Relaxed structures: Ta3Cu

In Ta3Cu, one Ta atom in 24 was replaced by Zr or Nb. All runs used one cell of 32 atoms, in which the atoms and the lattice relaxed.

Ta3Cu (Pm-3n), relaxed in PBEsol:
{"group": "Pm-3n", "cell": {"a": 5.069}, "sites": [["Cu", "2a", 0, 0, 0], ["Ta", "6d", 0, 0.25, 0.5]]}

Ta3Cu (Pm-3n), relaxed in HSE06:
{"group": "Pm-3n", "cell": {"a": 5.109}, "sites": [["Cu", "2a", 0, 0, 0], ["Ta", "6d", 0, 0.25, 0.5]]}

Zr substituting for Ta in Ta3Cu (Pm-3n), 1 in 24, relaxed in r2SCAN:
{"group": "I-4m2", "cell": {"a": 10.22, "c": 10.226}, "sites": [["Cu", "8i", 0, 0.2487, 0.8757], ["Cu", "8i", 0, 0.251, 0.3738], ["Ta", "2a", 0, 0, 0], ["Ta", "2b", 0, 0, 0.5], ["Ta", "2c", 0, 0.5, 0.25], ["Ta", "4e", 0, 0, 0.249], ["Ta", "4f", 0, 0.5, 0.0034], ["Ta", "16j", 0.1248, 0.2495, 0.1254], ["Ta", "16j", 0.1254, 0.2462, 0.6216], ["Zr", "2d", 0, 0.5, 0.75]]}

Zr substituting for Ta in Ta3Cu (Pm-3n), 1 in 24, relaxed in PBEsol:
{"group": "I-4m2", "cell": {"a": 10.159, "c": 10.164}, "sites": [["Cu", "8i", 0, 0.2488, 0.8756], ["Cu", "8i", 0, 0.2509, 0.374], ["Ta", "2a", 0, 0, 0], ["Ta", "2b", 0, 0, 0.5], ["Ta", "2c", 0, 0.5, 0.25], ["Ta", "4e", 0, 0, 0.2493], ["Ta", "4f", 0, 0.5, 0.003], ["Ta", "16j", 0.1248, 0.2495, 0.1253], ["Ta", "16j", 0.1254, 0.2466, 0.6221], ["Zr", "2d", 0, 0.5, 0.75]]}

Zr substituting for Ta in Ta3Cu (Pm-3n), 1 in 24, relaxed in HSE06:
{"group": "I-4m2", "cell": {"a": 10.24, "c": 10.266}, "sites": [["Cu", "8i", 0, 0.2494, 0.8757], ["Cu", "8i", 0, 0.2518, 0.3729], ["Ta", "2a", 0, 0, 0], ["Ta", "2b", 0, 0, 0.5], ["Ta", "2c", 0, 0.5, 0.25], ["Ta", "4e", 0, 0, 0.2476], ["Ta", "4f", 0, 0.5, 0.0043], ["Ta", "16j", 0.1248, 0.2491, 0.126], ["Ta", "16j", 0.1252, 0.245, 0.6194], ["Zr", "2d", 0, 0.5, 0.75]]}

Nb substituting for Ta in Ta3Cu (Pm-3n), 1 in 24, relaxed in r2SCAN:
{"group": "I-4m2", "cell": {"a": 10.207, "c": 10.177}, "sites": [["Cu", "8i", 0, 0.2488, 0.8752], ["Cu", "8i", 0, 0.2505, 0.3751], ["Nb", "2d", 0, 0.5, 0.75], ["Ta", "2a", 0, 0, 0], ["Ta", "2b", 0, 0, 0.5], ["Ta", "2c", 0, 0.5, 0.25], ["Ta", "4e", 0, 0, 0.2502], ["Ta", "4f", 0, 0.5, 0.5028], ["Ta", "16j", 0.1247, 0.2505, 0.125], ["Ta", "16j", 0.1256, 0.2494, 0.6248]]}

Nb substituting for Ta in Ta3Cu (Pm-3n), 1 in 24, relaxed in PBEsol:
{"group": "I-4m2", "cell": {"a": 10.146, "c": 10.12}, "sites": [["Cu", "8i", 0, 0.249, 0.8751], ["Cu", "8i", 0, 0.2504, 0.3751], ["Nb", "2d", 0, 0.5, 0.75], ["Ta", "2a", 0, 0, 0], ["Ta", "2b", 0, 0, 0.5], ["Ta", "2c", 0, 0.5, 0.25], ["Ta", "4e", 0, 0, 0.2502], ["Ta", "4f", 0, 0.5, 0.5026], ["Ta", "16j", 0.1248, 0.2505, 0.125], ["Ta", "16j", 0.1255, 0.2495, 0.6249]]}

Nb substituting for Ta in Ta3Cu (Pm-3n), 1 in 24, relaxed in HSE06:
{"group": "I-4m2", "cell": {"a": 10.243, "c": 10.17}, "sites": [["Cu", "8i", 0, 0.2483, 0.8749], ["Cu", "8i", 0, 0.2506, 0.3753], ["Nb", "2d", 0, 0.5, 0.75], ["Ta", "2a", 0, 0, 0], ["Ta", "2b", 0, 0, 0.5], ["Ta", "2c", 0, 0.5, 0.25], ["Ta", "4e", 0, 0, 0.2507], ["Ta", "4f", 0, 0.5, 0.5044], ["Ta", "16j", 0.1246, 0.2508, 0.125], ["Ta", "16j", 0.1264, 0.2495, 0.6249]]}
